Relaxed point defects in LiNbO3 (R-3)

Each is one defect in a periodic cell, named by the atoms that it adds and removes. Nearby atoms may have rearranged, and its site needn't be the most stable one. Unless it was free, the lattice is the bulk crystal's, which may come from another functional.

One interstitial O atom (Li16Nb16O49), loosely relaxed in HSE06:
81
Lattice="-5.209 -9.0223 0 -10.4181 0 0 -5.209 -3.0074 -9.4789" pbc="T T T"
Nb -10.438 -9.037 -9.155
Nb -15.629 -9.028 -9.148
Nb -13.037 -4.514 -9.132
Nb -7.822 -4.522 -9.14
O -14.608 -10.416 -8.363
O -9.401 -10.405 -8.361
O -17.351 -9.226 -8.365
O -12.15 -9.242 -8.367
O -14.932 -7.456 -8.377
O -9.762 -7.454 -8.369
O -6.755 -5.911 -8.405
O -9.527 -4.726 -8.352
O -12.356 -2.922 -8.355
O -7.142 -2.938 -8.359
O -12 -5.894 -8.338
O -14.744 -4.719 -8.35
Li -7.847 -7.614 -7.573
Li -13.076 -7.556 -7.423
Li -10.426 -2.999 -7.4
Li -5.238 -3.01 -7.423
Li -18.221 -10.556 -6.788
Li -12.999 -10.512 -6.774
Li -15.661 -5.984 -6.768
Li -10.677 -5.996 -6.806
O -8.024 -6.131 -6.184
O -8.729 -8.75 -5.895
O -16.335 -10.602 -5.825
O -11.095 -10.588 -5.838
O -13.889 -8.852 -5.828
O -16.575 -7.667 -5.843
O -11.489 -7.665 -5.834
O -13.717 -6.104 -5.839
O -11.376 -4.256 -5.827
O -6.128 -4.254 -5.834
O -14.083 -3.132 -5.839
O -8.882 -3.115 -5.82
O -9.231 -5.92 -5.445
Nb -15.597 -9.038 -5.044
Nb -10.418 -9.009 -5.033
Nb -13.067 -4.524 -5.036
Nb -7.854 -4.438 -4.983
Nb -7.814 -7.528 -4.476
Nb -13.02 -7.528 -4.392
Nb -10.49 -2.99 -4.364
Nb -5.224 -3.018 -4.429
O -7.202 -5.934 -3.65
O -11.996 -8.903 -3.597
O -6.817 -8.87 -3.634
O -9.492 -7.847 -3.574
O -14.734 -7.723 -3.61
O -12.335 -5.937 -3.621
O -4.218 -4.408 -3.62
O -12.193 -3.207 -3.582
O -6.971 -3.197 -3.635
O -4.537 -1.45 -3.626
O -9.788 -1.408 -3.58
O -9.417 -4.268 -3.504
Li -10.4 -6.035 -2.686
Li -5.236 -6.039 -2.694
Li -7.843 -1.496 -2.661
Li -2.657 -1.469 -2.684
Li -15.646 -9.035 -2.026
Li -10.404 -9.015 -2.043
Li -13.026 -4.503 -2.022
Li -7.862 -4.505 -1.98
O -13.712 -9.11 -1.099
O -8.499 -9.129 -1.094
O -11.323 -7.32 -1.108
O -6.119 -7.322 -1.117
O -8.859 -6.154 -1.111
O -14.066 -6.141 -1.104
O -11.108 -4.596 -1.102
O -5.915 -4.591 -1.107
O -8.691 -2.8 -1.085
O -3.505 -2.823 -1.094
O -11.45 -1.623 -1.116
O -6.243 -1.627 -1.09
Nb -13.032 -7.525 -0.322
Nb -7.827 -7.535 -0.324
Nb -10.426 -3.008 -0.335
Nb -5.22 -3.015 -0.318

One interstitial O atom (Li16Nb16O49, charge -1, atomic moments summing to 0.9 μB), loosely relaxed in HSE06:
81
Lattice="-5.209 -9.0223 0 -10.4181 0 0 -5.209 -3.0074 -9.4789" pbc="T T T"
Nb -15.664 -9.015 -9.174
Nb -10.533 -8.991 -9.101
Nb -7.843 -4.571 -9.133
Nb -13.03 -4.438 -9.104
O -14.68 -10.431 -8.387
O -17.381 -9.16 -8.383
O -14.934 -7.454 -8.389
O -9.767 -7.41 -8.384
O -14.773 -4.703 -8.351
O -9.578 -4.718 -8.394
O -7.17 -2.973 -8.352
O -9.432 -10.362 -8.336
O -12.196 -9.333 -8.265
O -6.774 -5.908 -8.333
O -12.021 -5.834 -8.334
O -12.411 -2.845 -8.31
Li -13.042 -7.501 -7.47
Li -7.851 -7.522 -7.46
Li -10.411 -3.011 -7.435
Li -5.217 -3.007 -7.393
Li -18.213 -10.539 -6.774
Li -15.639 -6.018 -6.788
Li -10.399 -6.009 -6.822
Li -12.983 -10.532 -6.747
O -13.623 -6.176 -5.954
O -8.641 -8.758 -5.916
O -11.399 -7.695 -5.889
O -8.46 -6.059 -5.86
O -11.246 -4.31 -5.879
O -14.017 -3.145 -5.874
O -8.839 -3.112 -5.882
O -16.32 -10.592 -5.841
O -11.056 -10.648 -5.826
O -13.884 -8.881 -5.849
O -16.593 -7.619 -5.834
O -6.05 -4.312 -5.825
Nb -13.011 -4.581 -5.166
Nb -10.323 -9.064 -5.104
Nb -15.594 -9.031 -5.054
Nb -7.782 -4.456 -5.083
Nb -12.94 -7.575 -4.452
Nb -7.774 -7.469 -4.43
Nb -10.431 -3.029 -4.425
Nb -5.134 -3.032 -4.34
O -4.105 -4.617 -3.844
O -4.277 -1.39 -3.805
O -9.484 -7.705 -3.659
O -12.255 -5.986 -3.705
O -12.136 -3.254 -3.654
O -6.987 -3.1 -3.733
O -11.907 -8.937 -3.637
O -6.751 -8.853 -3.618
O -14.654 -7.744 -3.637
O -7.102 -5.895 -3.625
O -9.375 -4.385 -3.633
O -9.752 -1.441 -3.621
Li -5.109 -6.067 -2.764
Li -10.408 -6.023 -2.733
Li -7.854 -1.53 -2.694
Li -2.565 -1.444 -2.714
O -5.194 -3.169 -2.355
Li -12.983 -4.469 -2.071
Li -15.651 -9.013 -2.015
Li -10.496 -8.978 -2.007
Li -7.877 -4.578 -2.001
O -8.523 -9.142 -1.105
O -13.778 -9.04 -1.076
O -11.404 -7.275 -1.12
O -6.152 -7.329 -1.073
O -8.883 -6.191 -1.121
O -14.169 -6.084 -1.108
O -11.086 -4.565 -1.129
O -8.707 -2.752 -1.106
O -11.459 -1.626 -1.105
O -3.425 -2.904 -1.01
O -6.285 -1.444 -0.965
O -6.26 -4.624 -0.806
Nb -5.286 -3.002 -0.386
Nb -7.859 -7.567 -0.294
Nb -13.122 -7.452 -0.308
Nb -10.404 -2.983 -0.317

One interstitial O atom (Li16Nb16O49, charge -2), relaxed in HSE06:
81
Lattice="-5.209 -9.0223 0 -10.4181 0 0 -5.209 -3.0074 -9.4789" pbc="T T T"
Nb -15.631 -9.021 -9.18
Nb -10.511 -8.988 -9.085
Nb -7.807 -4.605 -9.095
Nb -12.944 -4.454 -9.113
O -14.657 -10.439 -8.38
O -17.348 -9.157 -8.384
O -14.89 -7.465 -8.386
O -9.724 -7.419 -8.407
O -11.973 -5.891 -8.398
O -9.546 -4.726 -8.401
O -9.398 -10.387 -8.341
O -12.175 -9.317 -8.253
O -6.7 -5.901 -8.281
O -14.699 -4.709 -8.349
O -7.146 -2.959 -8.34
O -12.376 -2.853 -8.292
Li -13.025 -7.497 -7.461
Li -10.404 -3.024 -7.456
Li -7.828 -7.531 -7.448
Li -5.205 -3.003 -7.35
Li -10.413 -6.011 -6.872
Li -18.236 -10.545 -6.774
Li -13.002 -10.52 -6.759
Li -15.647 -6.012 -6.772
O -13.651 -6.179 -5.963
O -8.657 -8.763 -5.925
O -11.424 -7.678 -5.879
O -8.485 -6.072 -5.871
O -11.329 -4.311 -5.882
O -8.935 -3.129 -5.949
O -16.371 -10.578 -5.838
O -11.087 -10.632 -5.819
O -13.915 -8.888 -5.84
O -16.609 -7.604 -5.837
O -6.086 -4.309 -5.818
O -14.067 -3.113 -5.818
Nb -10.333 -9.069 -5.111
Nb -13.096 -4.572 -5.141
Nb -7.828 -4.414 -5.121
Nb -15.631 -9.024 -5.043
Nb -12.957 -7.576 -4.453
Nb -7.798 -7.43 -4.438
Nb -10.503 -3.04 -4.447
Nb -5.211 -3.025 -4.246
O -4.19 -4.672 -3.85
O -7.138 -3.035 -3.845
O -4.33 -1.331 -3.777
O -9.502 -7.672 -3.666
O -12.299 -5.982 -3.693
O -9.442 -4.395 -3.674
O -11.936 -8.931 -3.631
O -6.779 -8.83 -3.622
O -14.676 -7.757 -3.63
O -7.13 -5.863 -3.627
O -12.192 -3.248 -3.636
O -9.802 -1.456 -3.629
Li -10.425 -6.017 -2.743
Li -5.145 -6.047 -2.726
Li -7.881 -1.523 -2.728
Li -2.609 -1.45 -2.697
O -5.228 -3.128 -2.37
Li -15.634 -9.017 -1.999
Li -10.463 -8.99 -2.035
Li -7.828 -4.58 -2.007
Li -12.972 -4.465 -2.042
O -8.495 -9.163 -1.103
O -13.733 -9.052 -1.077
O -6.122 -7.369 -1.053
O -11.374 -7.27 -1.12
O -8.848 -6.204 -1.111
O -14.126 -6.096 -1.11
O -11.038 -4.555 -1.118
O -8.649 -2.768 -1.119
O -11.391 -1.611 -1.064
O -6.175 -4.706 -0.86
O -3.291 -2.924 -0.945
O -6.206 -1.388 -0.944
Nb -5.212 -3.02 -0.496
Nb -7.831 -7.601 -0.287
Nb -13.095 -7.455 -0.302
Nb -10.337 -2.974 -0.3

Li in place of one Nb atom (Li17Nb15O48, charge -4), loosely relaxed in r2SCAN:
80
Lattice="-5.209 -9.0223 0 -10.4181 0 0 -5.209 -3.0074 -9.4789" pbc="T T T"
Nb -10.31 -8.755 -9.157
Nb -12.834 -4.736 -9.164
Nb -8.101 -4.562 -9.162
Nb -15.623 -9.019 -9.098
O -9.399 -10.378 -8.422
O -12.071 -9.139 -8.438
O -6.885 -5.887 -8.431
O -14.7 -4.698 -8.428
O -12.289 -3.019 -8.444
O -7.151 -2.958 -8.423
O -14.576 -10.386 -8.287
O -17.327 -9.25 -8.286
O -14.967 -7.428 -8.283
O -9.562 -7.497 -8.119
O -12.133 -6.019 -8.126
O -9.567 -4.535 -8.126
Li -5.178 -3.021 -7.515
Li -13.019 -7.646 -7.393
Li -7.731 -7.427 -7.363
Li -10.518 -2.967 -7.405
Li -10.43 -6.024 -6.977
Li -13.067 -10.64 -6.784
Li -18.287 -10.418 -6.781
Li -15.524 -6.038 -6.757
O -11.222 -10.571 -6
O -6.055 -4.445 -5.98
O -13.954 -3.037 -5.997
O -16.286 -10.616 -5.856
O -13.911 -8.805 -5.863
O -16.662 -7.653 -5.856
O -8.742 -8.913 -5.719
O -11.445 -7.672 -5.736
O -8.449 -6.088 -5.737
O -13.757 -6.012 -5.718
O -11.335 -4.291 -5.735
O -8.733 -3.125 -5.719
Nb -15.617 -9.026 -5.054
Nb -10.501 -9.243 -4.976
Nb -7.576 -4.483 -4.973
Nb -13.168 -4.327 -4.975
Li -5.202 -3.004 -4.957
Nb -7.902 -7.519 -4.371
Nb -12.959 -7.443 -4.379
Nb -10.374 -3.102 -4.38
O -12.047 -8.945 -3.561
O -6.792 -8.914 -3.608
O -14.725 -7.71 -3.612
O -7.062 -5.976 -3.555
O -12.127 -3.139 -3.556
O -9.72 -1.44 -3.612
O -9.548 -7.699 -3.495
O -12.304 -5.927 -3.496
O -9.394 -4.435 -3.5
O -4.178 -4.244 -3.514
O -6.801 -3.284 -3.501
O -4.65 -1.506 -3.524
Li -5.219 -6.146 -2.67
Li -2.465 -1.463 -2.672
Li -7.914 -1.448 -2.687
Li -10.411 -6.021 -2.613
Nb -5.21 -3.011 -2.223
Li -15.619 -9.02 -2.066
Li -10.423 -8.883 -2.001
Li -12.89 -4.561 -1.997
Li -7.938 -4.589 -2.003
O -13.752 -9.09 -1.193
O -6.076 -7.373 -1.187
O -5.815 -4.582 -1.222
O -3.538 -2.757 -1.224
O -6.256 -1.685 -1.227
O -11.418 -1.58 -1.187
O -8.583 -9.085 -1.096
O -11.321 -7.317 -1.069
O -13.994 -6.067 -1.098
O -8.825 -6.143 -1.065
O -11.092 -4.569 -1.062
O -8.677 -2.888 -1.096
Nb -13.085 -7.598 -0.305
Nb -7.705 -7.536 -0.302
Nb -10.457 -2.9 -0.295

Li in place of one Nb atom (Li17Nb15O48, charge -2), loosely relaxed in r2SCAN:
80
Lattice="-5.209 -9.0223 0 -10.4181 0 0 -5.209 -3.0074 -9.4789" pbc="T T T"
Nb -10.378 -8.978 -9.172
Nb -12.876 -4.525 -9.231
Nb -15.572 -9.006 -9.133
Nb -7.76 -4.546 -9.049
O -11.864 -5.964 -8.591
O -9.633 -7.4 -8.497
O -9.541 -4.697 -8.476
O -14.567 -10.424 -8.352
O -9.343 -10.396 -8.381
O -17.304 -9.18 -8.371
O -12.101 -9.186 -8.376
O -14.827 -7.435 -8.355
O -14.571 -4.715 -8.372
O -12.239 -2.922 -8.417
O -6.656 -5.884 -8.266
O -7.088 -2.888 -8.329
Li -12.941 -7.542 -7.526
Li -7.81 -7.495 -7.417
Li -10.417 -2.967 -7.436
Li -5.184 -2.976 -7.202
Li -10.383 -5.888 -6.89
Li -13.051 -10.56 -6.764
Li -18.296 -10.455 -6.759
Li -15.661 -6.002 -6.72
O -16.342 -10.603 -5.958
O -11.55 -7.463 -6.005
O -6.091 -4.384 -5.959
O -13.97 -8.764 -5.857
O -8.791 -8.845 -5.926
O -16.717 -7.662 -5.871
O -8.925 -3.241 -5.933
O -14.068 -2.93 -5.874
O -11.222 -10.487 -5.821
O -8.592 -6.163 -5.779
O -11.452 -4.29 -5.849
O -13.874 -5.948 -5.712
Nb -10.596 -8.877 -5.227
Nb -15.685 -9.091 -5.076
Nb -7.655 -4.459 -5.009
Nb -13.202 -4.253 -4.993
Li -5.495 -2.934 -4.596
Nb -7.884 -7.537 -4.479
Nb -10.379 -3.136 -4.471
Nb -13.151 -7.372 -4.407
O -6.806 -8.955 -3.656
O -12.028 -8.816 -3.726
O -7.246 -3.236 -3.675
O -9.739 -1.469 -3.691
O -9.55 -8.034 -3.6
O -14.803 -7.681 -3.565
O -7.141 -5.998 -3.61
O -9.571 -4.544 -3.59
O -12.142 -3.099 -3.629
O -12.402 -5.879 -3.533
O -4.144 -4.231 -3.328
O -4.694 -2.926 -2.87
Li -7.793 -1.566 -2.858
Li -5.289 -5.942 -2.694
Li -10.546 -5.959 -2.642
Li -2.292 -1.533 -2.562
Li -15.542 -8.96 -2.059
Li -7.849 -4.502 -2.128
Li -10.42 -8.852 -1.975
Li -12.907 -4.517 -2.03
O -6.106 -1.498 -1.251
O -13.645 -9.088 -1.167
O -5.895 -4.663 -1.188
O -8.642 -2.799 -1.17
O -8.447 -9.155 -1.108
O -6.052 -7.352 -1.12
O -11.264 -7.273 -1.13
O -8.804 -6.158 -1.117
O -14.016 -6.134 -1.141
O -11.038 -4.557 -1.081
O -3.143 -2.932 -0.959
O -11.33 -1.539 -1.041
Nb -5.056 -3.009 -0.709
Nb -7.762 -7.556 -0.33
Nb -12.998 -7.507 -0.33
Nb -10.321 -2.963 -0.295

Li in place of one Nb atom (Li17Nb15O48), loosely relaxed in r2SCAN:
80
Lattice="-5.209 -9.0223 0 -10.4181 0 0 -5.209 -3.0074 -9.4789" pbc="T T T"
Nb -12.973 -4.479 -9.175
Nb -15.601 -9 -9.106
Nb -10.401 -8.979 -9.131
Nb -7.806 -4.504 -9.118
O -9.371 -10.407 -8.376
O -9.683 -7.379 -8.422
O -11.946 -5.888 -8.449
O -6.775 -5.91 -8.375
O -14.694 -4.67 -8.375
O -9.553 -4.688 -8.415
O -12.284 -2.891 -8.391
O -14.583 -10.407 -8.338
O -17.334 -9.185 -8.348
O -12.125 -9.186 -8.349
O -14.894 -7.4 -8.346
O -7.102 -2.905 -8.349
Li -12.98 -7.508 -7.453
Li -5.159 -3.004 -7.532
Li -7.809 -7.485 -7.428
Li -10.46 -2.969 -7.436
Li -10.395 -5.911 -6.865
Li -13.001 -10.585 -6.762
Li -18.266 -10.461 -6.806
Li -15.581 -6.025 -6.773
O -11.508 -7.445 -5.956
O -6.116 -4.46 -6.01
O -16.23 -10.639 -5.909
O -11.199 -10.476 -5.869
O -8.767 -8.832 -5.915
O -13.912 -8.734 -5.871
O -16.693 -7.701 -5.867
O -13.972 -2.979 -5.933
O -8.532 -6.146 -5.805
O -13.775 -5.962 -5.77
O -11.314 -4.297 -5.834
O -8.752 -3.187 -5.784
Nb -10.585 -8.889 -5.212
Nb -15.602 -9.064 -5.088
Nb -7.647 -4.616 -5.05
Nb -13.07 -4.291 -5.055
Li -5.274 -3.002 -5.107
Nb -7.845 -7.663 -4.437
Nb -13.11 -7.355 -4.39
Nb -10.309 -3.065 -4.414
O -12.01 -8.811 -3.707
O -6.755 -9.004 -3.63
O -9.517 -8.098 -3.58
O -14.781 -7.683 -3.587
O -7.16 -6.07 -3.607
O -12.11 -3.143 -3.622
O -9.664 -1.435 -3.644
O -12.441 -5.817 -3.518
O -9.318 -4.383 -3.515
O -4.443 -4.364 -3.534
O -6.733 -3.354 -3.476
O -5.235 -3.182 -3.197
Li -5.333 -6.034 -2.675
Li -7.731 -1.454 -2.731
Li -10.489 -5.826 -2.559
Li -2.24 -1.536 -2.586
Li -15.549 -8.961 -2.037
Li -12.975 -4.524 -1.972
Li -7.819 -4.516 -2.006
Li -10.407 -8.829 -1.929
O -3.414 -2.786 -1.157
O -6.195 -1.529 -1.188
O -13.679 -9.064 -1.148
O -8.478 -9.092 -1.109
O -11.281 -7.254 -1.12
O -6.064 -7.319 -1.107
O -14.037 -6.08 -1.109
O -8.837 -6.115 -1.104
O -11.087 -4.56 -1.102
O -5.945 -4.623 -1.093
O -8.666 -2.785 -1.138
O -11.389 -1.556 -1.094
Nb -5.187 -2.988 -0.486
Nb -13.013 -7.474 -0.336
Nb -7.785 -7.503 -0.323
Nb -10.375 -2.97 -0.324

Li in place of one Nb atom (Li17Nb15O48, charge +2, atomic moments summing to 1.7 μB), loosely relaxed in r2SCAN:
80
Lattice="-5.209 -9.0223 0 -10.4181 0 0 -5.209 -3.0074 -9.4789" pbc="T T T"
Nb -10.437 -9.058 -9.184
Nb -15.608 -9.036 -9.107
Nb -13.14 -4.463 -9.103
Nb -7.857 -4.529 -9.132
O -9.746 -7.414 -8.477
O -12.008 -5.893 -8.538
O -9.378 -10.439 -8.4
O -17.359 -9.219 -8.37
O -12.137 -9.239 -8.371
O -6.811 -5.931 -8.367
O -9.583 -4.722 -8.411
O -12.277 -2.92 -8.411
O -14.595 -10.44 -8.344
O -14.933 -7.431 -8.348
O -14.798 -4.659 -8.277
O -7.139 -2.946 -8.347
Li -5.222 -2.936 -7.593
Li -13.027 -7.554 -7.479
Li -7.835 -7.525 -7.464
Li -10.428 -3.023 -7.464
Li -10.437 -5.976 -6.926
Li -13.018 -10.609 -6.77
Li -18.261 -10.477 -6.814
Li -15.615 -5.959 -6.737
O -11.523 -7.478 -6.006
O -8.618 -6.235 -5.959
O -13.889 -3.047 -5.976
O -16.212 -10.625 -5.886
O -8.781 -8.902 -5.867
O -13.924 -8.717 -5.908
O -16.736 -7.693 -5.881
O -11.164 -4.318 -5.933
O -11.228 -10.516 -5.841
O -13.744 -5.955 -5.817
O -6.152 -4.471 -5.785
O -8.758 -3.157 -5.828
Li -5.2 -3.004 -5.253
Nb -10.628 -8.905 -5.214
Nb -7.843 -4.752 -5.156
Nb -12.868 -4.335 -5.176
Nb -15.603 -9.008 -5.116
Nb -7.872 -7.733 -4.435
Nb -13.124 -7.332 -4.43
Nb -10.237 -2.96 -4.426
O -12.048 -8.793 -3.725
O -7.233 -6.055 -3.674
O -12.034 -3.18 -3.685
O -6.78 -9.011 -3.613
O -9.579 -8.01 -3.6
O -14.805 -7.639 -3.633
O -12.382 -5.808 -3.583
O -9.653 -1.355 -3.623
O -9.159 -4.284 -3.544
O -4.301 -4.269 -3.55
O -4.52 -3.028 -3.396
Li -7.924 -1.122 -2.734
Li -5.473 -6.187 -2.646
Li -10.488 -5.937 -2.608
Li -2.269 -1.602 -2.613
O -6.286 -2.329 -2.125
Li -15.638 -9.034 -2.013
Li -10.308 -8.718 -1.954
Li -12.892 -4.625 -1.943
Li -7.941 -4.576 -1.88
O -14.032 -6.136 -1.158
O -5.924 -4.737 -1.187
O -6.042 -1.298 -1.158
O -13.707 -9.123 -1.122
O -8.502 -9.136 -1.13
O -6.09 -7.395 -1.123
O -11.288 -7.261 -1.142
O -8.854 -6.16 -1.108
O -11.082 -4.598 -1.138
O -3.474 -2.866 -1.13
O -8.719 -2.766 -1.061
O -11.443 -1.608 -1.106
Nb -5.231 -3.088 -0.438
Nb -7.816 -7.557 -0.321
Nb -13.002 -7.495 -0.346
Nb -10.458 -3.024 -0.307

Li in place of one Nb atom (Li17Nb15O48, charge +4, atomic moments summing to 1.7 μB), loosely relaxed in r2SCAN:
80
Lattice="-5.209 -9.0223 0 -10.4181 0 0 -5.209 -3.0074 -9.4789" pbc="T T T"
Nb -10.368 -9.212 -9.155
Nb -13.099 -4.507 -9.19
Nb -15.582 -9.015 -9.084
Nb -7.789 -4.49 -9.147
O -11.942 -5.878 -8.524
O -12.206 -2.967 -8.496
O -17.33 -9.242 -8.37
O -12.101 -9.21 -8.389
O -9.651 -7.517 -8.389
O -14.892 -7.41 -8.355
O -6.741 -5.902 -8.377
O -9.514 -4.719 -8.398
O -9.351 -10.535 -8.348
O -14.562 -10.432 -8.341
O -14.722 -4.673 -8.317
O -7.096 -2.929 -8.33
Li -12.926 -7.499 -7.678
Li -10.43 -3.047 -7.481
Li -5.196 -3.015 -7.46
Li -7.761 -7.508 -7.441
Li -13.057 -10.661 -6.781
Li -18.333 -10.419 -6.831
Li -10.432 -5.955 -6.78
Li -15.639 -5.934 -6.784
O -11.588 -7.482 -6.02
O -8.562 -6.204 -5.952
O -13.986 -2.951 -5.978
O -16.343 -10.731 -5.92
O -11.314 -10.456 -5.872
O -14.054 -8.829 -5.931
O -16.804 -7.747 -5.895
O -11.216 -4.363 -5.906
O -8.847 -8.891 -5.809
O -13.781 -5.935 -5.843
O -8.775 -3.175 -5.791
O -6.069 -4.402 -5.694
Nb -10.685 -8.89 -5.186
Nb -12.98 -4.252 -5.245
Nb -15.841 -9.146 -5.1
Nb -7.778 -4.729 -5.134
Li -5.232 -2.86 -5.059
Nb -13.362 -7.542 -4.7
Nb -7.953 -7.658 -4.414
Nb -10.276 -3.102 -4.415
O -12.165 -8.7 -3.734
O -14.912 -7.743 -3.673
O -7.198 -6.039 -3.655
O -12.11 -3.269 -3.702
O -9.772 -1.444 -3.654
O -6.893 -9.051 -3.647
O -9.652 -7.806 -3.588
O -14.029 -5.054 -3.455
O -9.173 -4.366 -3.528
O -12.873 -5.771 -3.372
O -4.979 -1.77 -3.375
Li -8.108 -1.031 -2.791
Li -5.414 -6.184 -2.647
O -6.008 -2.135 -2.641
Li -2.387 -1.674 -2.606
Li -10.152 -6.02 -2.543
Li -15.705 -9.022 -2.026
Li -10.213 -8.744 -1.952
Li -7.88 -4.573 -1.858
Li -12.914 -4.511 -1.639
O -5.971 -1.492 -1.368
O -13.677 -9.129 -1.161
O -11.226 -7.262 -1.164
O -5.886 -4.6 -1.206
O -3.455 -2.853 -1.156
O -8.45 -9.105 -1.123
O -6.047 -7.366 -1.109
O -8.812 -6.128 -1.089
O -11.044 -4.605 -1.134
O -8.653 -2.781 -1.132
O -11.421 -1.623 -1.137
O -14.012 -6.148 -1.041
Nb -12.907 -7.545 -0.374
Nb -7.804 -7.525 -0.295
Nb -10.412 -3.018 -0.342
Nb -5.069 -3.241 -0.213

Li in place of one Nb atom (Li17Nb15O48, charge -3, atomic moments summing to 0.8 μB), loosely relaxed in r2SCAN:
80
Lattice="-5.209 -9.0223 0 -10.4181 0 0 -5.209 -3.0074 -9.4789" pbc="T T T"
Nb -10.313 -8.774 -9.153
Nb -8.095 -4.567 -9.185
Nb -15.623 -9.025 -9.093
Nb -12.901 -4.713 -9.107
O -9.405 -10.37 -8.41
O -12.078 -9.149 -8.442
O -6.876 -5.89 -8.45
O -14.737 -4.697 -8.409
O -12.301 -3.003 -8.429
O -7.163 -2.976 -8.415
O -14.582 -10.393 -8.278
O -17.337 -9.24 -8.293
O -14.967 -7.434 -8.288
O -9.572 -4.558 -8.157
O -9.576 -7.489 -8.132
O -12.151 -5.996 -8.098
Li -5.221 -3.001 -7.532
Li -13.013 -7.668 -7.394
Li -7.716 -7.433 -7.395
Li -10.509 -2.951 -7.413
Li -10.403 -6.026 -6.965
Li -13.08 -10.615 -6.777
Li -18.241 -10.408 -6.777
Li -15.554 -6.055 -6.776
O -11.214 -10.587 -5.988
O -6.04 -4.439 -5.978
O -13.922 -3.037 -6.025
O -16.272 -10.605 -5.867
O -13.904 -8.797 -5.858
O -16.666 -7.645 -5.878
O -11.259 -4.295 -5.811
O -8.748 -8.906 -5.728
O -11.449 -7.684 -5.743
O -8.451 -6.078 -5.747
O -13.785 -5.999 -5.705
O -8.728 -3.126 -5.713
Nb -15.625 -9.009 -5.07
Nb -13.051 -4.339 -5.092
Nb -10.499 -9.245 -4.975
Nb -7.557 -4.495 -4.969
Li -5.175 -3.009 -4.974
Nb -7.909 -7.518 -4.385
Nb -12.96 -7.449 -4.367
Nb -10.329 -3.079 -4.383
O -6.789 -8.906 -3.63
O -14.727 -7.706 -3.614
O -7.048 -5.973 -3.566
O -4.129 -4.18 -3.561
O -12.14 -3.159 -3.628
O -9.716 -1.436 -3.61
O -12.037 -8.944 -3.55
O -9.542 -7.704 -3.492
O -12.295 -5.919 -3.514
O -9.387 -4.418 -3.48
O -6.765 -3.28 -3.509
O -4.621 -1.533 -3.516
Li -2.478 -1.471 -2.698
Li -5.276 -6.238 -2.61
Li -10.411 -6.016 -2.605
Li -7.934 -1.392 -2.648
Nb -5.29 -2.94 -2.153
Li -15.637 -9.041 -2.063
Li -10.415 -8.843 -1.993
Li -12.876 -4.597 -2.005
Li -7.947 -4.602 -1.988
O -5.836 -4.573 -1.254
O -3.556 -2.802 -1.255
O -13.767 -9.081 -1.188
O -6.093 -7.401 -1.189
O -11.415 -1.609 -1.233
O -6.254 -1.617 -1.199
O -8.584 -9.111 -1.104
O -11.334 -7.308 -1.072
O -8.834 -6.168 -1.064
O -14.019 -6.067 -1.102
O -11.081 -4.575 -1.08
O -8.653 -2.876 -1.073
Nb -13.089 -7.595 -0.306
Nb -7.716 -7.552 -0.297
Nb -10.464 -2.917 -0.316

Li in place of one Nb atom (Li17Nb15O48, charge -1, atomic moments summing to 0.9 μB), loosely relaxed in r2SCAN:
80
Lattice="-5.209 -9.0223 0 -10.4181 0 0 -5.209 -3.0074 -9.4789" pbc="T T T"
Nb -12.929 -4.501 -9.215
Nb -15.584 -9.001 -9.125
Nb -10.391 -8.996 -9.135
Nb -7.783 -4.516 -9.077
O -9.654 -7.399 -8.458
O -11.903 -5.929 -8.53
O -9.351 -10.409 -8.366
O -17.318 -9.184 -8.367
O -12.118 -9.184 -8.362
O -14.862 -7.417 -8.36
O -14.625 -4.7 -8.377
O -9.543 -4.702 -8.439
O -12.254 -2.917 -8.41
O -14.576 -10.413 -8.349
O -6.721 -5.901 -8.332
O -7.106 -2.891 -8.336
Li -12.969 -7.516 -7.495
Li -7.815 -7.488 -7.409
Li -10.422 -2.967 -7.432
Li -5.165 -2.994 -7.295
Li -10.362 -5.898 -6.866
Li -18.3 -10.455 -6.762
Li -13.048 -10.545 -6.756
Li -15.65 -6.014 -6.754
O -11.537 -7.452 -5.991
O -6.092 -4.392 -5.997
O -16.334 -10.598 -5.937
O -11.206 -10.465 -5.863
O -8.779 -8.83 -5.913
O -16.709 -7.649 -5.873
O -11.39 -4.289 -5.911
O -8.889 -3.201 -5.888
O -14.064 -2.973 -5.88
O -13.962 -8.753 -5.846
O -8.57 -6.136 -5.765
O -13.855 -5.969 -5.748
Nb -10.59 -8.864 -5.225
Nb -15.69 -9.067 -5.08
Nb -13.103 -4.299 -5.087
Nb -7.626 -4.455 -5.002
Li -5.439 -2.928 -4.808
Nb -7.89 -7.519 -4.465
Nb -10.357 -3.099 -4.457
Nb -13.146 -7.384 -4.398
O -6.798 -8.94 -3.655
O -12.021 -8.82 -3.717
O -7.102 -3.239 -3.671
O -12.164 -3.14 -3.66
O -9.734 -1.46 -3.666
O -9.55 -8.015 -3.59
O -14.798 -7.681 -3.557
O -7.13 -5.99 -3.593
O -12.417 -5.853 -3.559
O -9.523 -4.483 -3.567
O -4.221 -4.326 -3.368
O -4.749 -3.127 -2.986
Li -7.774 -1.586 -2.839
Li -5.343 -6.064 -2.622
Li -10.534 -5.927 -2.637
Li -2.227 -1.504 -2.586
Li -7.823 -4.478 -2.115
Li -15.54 -8.967 -2.047
Li -10.431 -8.841 -1.968
Li -12.891 -4.535 -1.998
O -13.652 -9.082 -1.161
O -8.652 -2.797 -1.165
O -6.132 -1.546 -1.238
O -8.467 -9.123 -1.114
O -11.274 -7.267 -1.129
O -6.05 -7.346 -1.104
O -14.024 -6.109 -1.116
O -8.818 -6.136 -1.111
O -5.918 -4.656 -1.14
O -11.069 -4.557 -1.096
O -3.283 -2.839 -1.073
O -11.355 -1.545 -1.072
Nb -5.13 -3.018 -0.573
Nb -13.003 -7.497 -0.33
Nb -7.777 -7.532 -0.332
Nb -10.345 -2.966 -0.32
